Relaxed structures: CdGdPtGe2

In CdGdPtGe2, a fraction x of the Pt atoms was replaced by Ni. Every composition used one cell of 10 atoms with 2 of these sites, and the atoms and the lattice relaxed.

CdGdPtGe2 (F222), spin-polarized, relaxed in PBEsol:
{"group": "F222", "cell": {"a": 5.9, "b": 5.92, "c": 10.971}, "sites": [["Cd", "4d", 0.25, 0.25, 0.75], ["Gd", "4a", 0, 0, 0], ["Ge", "8g", 0, 0, 0.3905], ["Pt", "4c", 0.25, 0.25, 0.25]]}

CdGdPtGe2 (F222), spin-polarized, relaxed in r2SCAN:
{"group": "F222", "cell": {"a": 5.948, "b": 5.967, "c": 11.029}, "sites": [["Cd", "4d", 0.25, 0.25, 0.75], ["Gd", "4a", 0, 0, 0], ["Ge", "8g", 0, 0, 0.3908], ["Pt", "4c", 0.25, 0.25, 0.25]]}

CdGdPtGe2 (F222), spin-polarized, relaxed in HSE06:
{"group": "F222", "cell": {"a": 5.956, "b": 5.976, "c": 10.993}, "sites": [["Cd", "4d", 0.25, 0.25, 0.75], ["Gd", "4a", 0, 0, 0], ["Ge", "8g", 0, 0, 0.3905], ["Pt", "4c", 0.25, 0.25, 0.25]]}

Cd2Gd2NiPtGe4 (C222), spin-polarized, relaxed in r2SCAN:
{"group": "C222", "cell": {"a": 5.903, "b": 10.931, "c": 5.906}, "sites": [["Cd", "2a", 0, 0, 0], ["Cd", "2c", 0, 0.5, 0.5], ["Gd", "4k", 0.25, 0.25, 0.7425], ["Ge", "8l", 0.2386, 0.3607, 0.2385], ["Ni", "2b", 0, 0.5, 0], ["Pt", "2d", 0, 0, 0.5]]}

Cd2Gd2NiPtGe4 (C222), spin-polarized, relaxed in HSE06:
{"group": "C222", "cell": {"a": 5.906, "b": 10.924, "c": 5.91}, "sites": [["Cd", "2a", 0, 0, 0], ["Cd", "2c", 0, 0.5, 0.5], ["Gd", "4k", 0.25, 0.25, 0.7566], ["Ge", "8l", 0.2393, 0.1393, 0.2607], ["Ni", "2d", 0, 0, 0.5], ["Pt", "2b", 0, 0.5, 0]]}

CdGdNiGe2 (F222), spin-polarized, relaxed in PBEsol:
{"group": "F222", "cell": {"a": 5.778, "b": 5.788, "c": 10.826}, "sites": [["Cd", "4d", 0.25, 0.25, 0.75], ["Gd", "4a", 0, 0, 0], ["Ge", "8g", 0, 0, 0.388], ["Ni", "4c", 0.25, 0.25, 0.25]]}

CdGdNiGe2 (F222), spin-polarized, relaxed in r2SCAN:
{"group": "F222", "cell": {"a": 5.835, "b": 5.842, "c": 10.892}, "sites": [["Cd", "4d", 0.25, 0.25, 0.75], ["Gd", "4a", 0, 0, 0], ["Ge", "8g", 0, 0, 0.3882], ["Ni", "4c", 0.25, 0.25, 0.25]]}

CdGdNiGe2 (F222), spin-polarized, relaxed in HSE06:
{"group": "F222", "cell": {"a": 5.841, "b": 5.846, "c": 10.895}, "sites": [["Cd", "4d", 0.25, 0.25, 0.75], ["Gd", "4a", 0, 0, 0], ["Ge", "8g", 0, 0, 0.3885], ["Ni", "4c", 0.25, 0.25, 0.25]]}
